Relaxed structures: TiN(001) on LaOBr(001) (matlockite structure)

The metal film is strained to fit the substrate, and the learned potential PET-MAD placed it. DFT then relaxed the substrate's upper half and the film's two nearest planes, with the rest of the film rigid.

The interface (20 Br, 20 La, 40 N, 20 O and 40 Ti atoms), relaxed in r2SCAN+rVV10:
140
Lattice="4.1434 8.2869 0 -8.2869 4.1434 0 0 0 33.5648" pbc="T T F"
Br -6.217 4.141 5.5
Br -2.073 4.141 5.5
Br 2.07 4.141 5.5
Br -2.073 8.285 5.5
Br 2.07 8.285 5.5
La -0.002 2.07 7.087
La -4.145 6.213 7.087
La -0.002 6.213 7.087
La -4.145 10.357 7.087
La -0.002 10.357 7.087
O -2.074 2.07 8.278
O -4.146 4.142 8.278
O -0.002 4.142 8.278
O -6.217 6.213 8.278
O -2.074 6.213 8.278
O 2.07 6.213 8.278
O -4.146 8.285 8.278
O -0.002 8.285 8.278
O 4.141 8.285 8.278
O -2.074 10.357 8.278
La -6.217 4.142 9.472
La -2.074 4.142 9.472
La 2.07 4.142 9.472
La -2.073 8.285 9.472
La 2.07 8.285 9.472
Br -4.143 2.072 10.97
Br 0 2.072 10.97
Br -4.143 6.215 10.97
Br 0 6.215 10.97
Br -4.143 10.359 10.97
Br -6.213 8.286 13.05
Br -6.214 4.139 13.055
Br -2.073 4.142 13.055
Br -2.067 8.284 13.056
Br 2.073 8.288 13.056
La 0.003 2.069 14.54
La -4.142 6.212 14.54
La 0.002 6.211 14.543
La -4.142 10.354 14.542
La 0.002 10.355 14.559
O 0 4.14 15.743
O -6.215 6.21 15.744
O 2.075 6.214 15.743
O -4.139 8.28 15.745
O -2.062 2.069 15.755
O -4.142 4.147 15.753
O -2.072 6.212 15.768
O 0.003 8.276 15.756
O -2.077 10.354 15.751
O -4.141 12.428 15.764
La -6.213 4.149 16.938
La -2.062 4.14 16.939
La -6.213 8.283 16.943
La -2.078 8.284 16.938
La 2.076 8.276 16.938
Br 0.038 6.169 18.538
Br -4.162 10.339 18.528
Br -0.002 10.355 18.465
Br 0.034 2.113 18.553
Br -4.183 6.238 18.554
N -1.218 1.531 21.64
N -0.8 4.434 21.614
N -3.69 4.84 21.636
N -6.591 5.256 21.611
N 2.518 6.928 21.62
N -0.381 7.346 21.647
N -3.271 7.754 21.62
N -6.178 8.166 21.58
N -2.855 10.652 21.642
Ti 0.447 2.772 21.745
Ti -4.927 6.505 21.748
N 0.036 10.235 21.68
Ti -2.453 3.189 21.793
Ti -5.347 3.604 21.793
Ti 0.857 5.682 21.755
Ti -2.035 6.093 21.781
Ti 1.276 8.581 21.797
Ti -1.619 8.996 21.797
Ti -4.52 9.416 21.758
Ti -4.108 12.306 21.779
Ti -1.199 1.534 23.807
N 0.453 2.779 23.788
N -2.447 3.194 23.799
N -5.351 3.611 23.799
Ti -0.784 4.432 23.793
Ti -3.692 4.858 23.806
Ti -6.591 5.275 23.79
N 0.865 5.675 23.791
N -2.036 6.092 23.796
N -4.937 6.51 23.789
Ti 2.52 6.913 23.797
Ti -0.381 7.329 23.811
Ti -3.289 7.751 23.795
Ti -6.18 8.163 23.764
N 1.28 8.576 23.799
N -1.625 8.993 23.8
N -4.525 9.407 23.791
Ti 0.036 10.238 23.827
Ti -2.871 10.654 23.809
N -4.107 12.309 23.795
N -1.208 1.535 25.939
Ti 0.45 2.778 25.939
Ti -2.451 3.193 25.939
Ti -5.351 3.607 25.939
N -0.793 4.436 25.939
N -3.694 4.85 25.939
N -6.594 5.264 25.939
Ti 0.864 5.679 25.939
Ti -2.036 6.093 25.939
Ti -4.937 6.507 25.939
N 2.521 6.922 25.939
N -0.379 7.336 25.939
N -3.279 7.75 25.939
N -6.18 8.165 25.939
Ti 1.278 8.579 25.939
Ti -1.622 8.993 25.939
Ti -4.522 9.408 25.939
N 0.035 10.236 25.939
N -2.865 10.651 25.939
Ti -4.108 12.308 25.939
Ti -1.208 1.535 28.052
N 0.45 2.778 28.052
N -2.451 3.193 28.052
N -5.351 3.607 28.052
Ti -0.793 4.436 28.052
Ti -3.694 4.85 28.052
Ti -6.594 5.264 28.052
N 0.864 5.679 28.052
N -2.036 6.093 28.052
N -4.937 6.507 28.052
Ti 2.521 6.922 28.052
Ti -0.379 7.336 28.052
Ti -3.279 7.75 28.052
Ti -6.18 8.165 28.052
N 1.278 8.579 28.052
N -1.622 8.993 28.052
N -4.522 9.408 28.052
Ti 0.035 10.236 28.052
Ti -2.865 10.651 28.052
N -4.108 12.308 28.052

The substrate's slab alone (20 Br, 20 La and 20 O atoms), relaxed in r2SCAN+rVV10:
60
Lattice="4.1434 8.2869 0 -8.2869 4.1434 0 0 0 33.5648" pbc="T T F"
Br -6.217 4.141 5.5
Br -2.073 4.141 5.5
Br 2.07 4.141 5.5
Br -2.073 8.285 5.5
Br 2.07 8.285 5.5
La -0.002 2.07 7.087
La -4.145 6.213 7.087
La -0.002 6.213 7.087
La -4.145 10.357 7.087
La -0.002 10.357 7.087
O -2.074 2.07 8.278
O -4.146 4.142 8.278
O -0.002 4.142 8.278
O -6.217 6.213 8.278
O -2.074 6.213 8.278
O 2.07 6.213 8.278
O -4.146 8.285 8.278
O -0.002 8.285 8.278
O 4.141 8.285 8.278
O -2.074 10.357 8.278
La -6.217 4.142 9.472
La -2.074 4.142 9.472
La 2.07 4.142 9.472
La -2.073 8.285 9.472
La 2.07 8.285 9.472
Br -4.143 2.072 10.97
Br 0 2.072 10.97
Br -4.143 6.215 10.97
Br 0 6.215 10.97
Br -4.143 10.359 10.97
Br -6.215 4.143 13.006
Br -2.072 4.143 13.006
Br 2.072 4.143 13.006
Br -2.072 8.287 13.006
Br 2.072 8.287 13.006
La -0.002 2.07 14.503
La -4.145 6.213 14.503
La -0.002 6.213 14.503
La -4.145 10.357 14.503
La -0.002 10.357 14.503
O -2.074 2.07 15.696
O -4.146 4.141 15.696
O -0.003 4.141 15.696
O -6.218 6.213 15.696
O -2.074 6.213 15.696
O 2.069 6.213 15.696
O -4.146 8.285 15.696
O -0.002 8.285 15.696
O 4.141 8.285 15.696
O -2.074 10.357 15.696
La -6.218 4.141 16.887
La -2.074 4.141 16.887
La 2.069 4.141 16.887
La -2.074 8.285 16.887
La 2.069 8.285 16.887
Br -0.002 2.07 18.474
Br -4.146 6.213 18.474
Br -0.002 6.213 18.474
Br -4.146 10.356 18.474
Br -0.002 10.356 18.474

The strained film alone (40 N and 40 Ti atoms), relaxed in r2SCAN+rVV10:
80
Lattice="4.1434 8.2869 0 -8.2869 4.1434 0 0 0 33.5648" pbc="T T F"
N -1.199 1.516 20.673
N -0.784 4.416 20.673
N -3.685 4.831 20.673
N -6.585 5.245 20.673
N 2.53 6.902 20.673
N -0.37 7.317 20.673
N -3.27 7.731 20.673
N -6.171 8.145 20.673
N 0.044 10.217 20.673
N -2.856 10.631 20.673
Ti 0.459 2.759 20.841
Ti -2.442 3.173 20.841
Ti -5.342 3.588 20.841
Ti 0.873 5.659 20.841
Ti -2.027 6.074 20.841
Ti -4.928 6.488 20.841
Ti 1.288 8.56 20.841
Ti -1.613 8.974 20.841
Ti -4.513 9.389 20.841
Ti -4.099 12.289 20.841
Ti -1.199 1.516 22.859
N 0.459 2.759 22.854
N -2.442 3.173 22.854
N -5.342 3.588 22.854
Ti -0.784 4.417 22.859
Ti -3.685 4.831 22.859
Ti -6.585 5.245 22.859
N 0.873 5.66 22.854
N -2.027 6.074 22.854
N -4.928 6.488 22.854
Ti 2.53 6.903 22.859
Ti -0.37 7.317 22.859
Ti -3.27 7.731 22.859
Ti -6.171 8.146 22.859
N 1.287 8.56 22.854
N -1.613 8.974 22.854
N -4.513 9.389 22.854
Ti 0.044 10.217 22.859
Ti -2.856 10.632 22.859
N -4.099 12.289 22.854
N -1.199 1.516 24.994
Ti 0.458 2.759 24.994
Ti -2.442 3.173 24.994
Ti -5.343 3.587 24.994
N -0.785 4.416 24.994
N -3.685 4.831 24.994
N -6.586 5.245 24.994
Ti 0.873 5.659 24.994
Ti -2.028 6.074 24.994
Ti -4.928 6.488 24.994
N 2.53 6.902 24.994
N -0.37 7.317 24.994
N -3.271 7.731 24.994
N -6.171 8.145 24.994
Ti 1.287 8.56 24.994
Ti -1.613 8.974 24.994
Ti -4.514 9.388 24.994
N 0.044 10.217 24.994
N -2.857 10.631 24.994
Ti -4.099 12.289 24.994
Ti -1.199 1.516 27.107
N 0.458 2.759 27.107
N -2.442 3.173 27.107
N -5.343 3.587 27.107
Ti -0.785 4.416 27.107
Ti -3.685 4.83 27.107
Ti -6.586 5.245 27.107
N 0.873 5.659 27.107
N -2.028 6.074 27.107
N -4.928 6.488 27.107
Ti 2.53 6.902 27.107
Ti -0.37 7.316 27.107
Ti -3.271 7.731 27.107
Ti -6.171 8.145 27.107
N 1.287 8.56 27.107
N -1.613 8.974 27.107
N -4.514 9.388 27.107
Ti 0.044 10.217 27.107
Ti -2.857 10.631 27.107
N -4.099 12.289 27.107
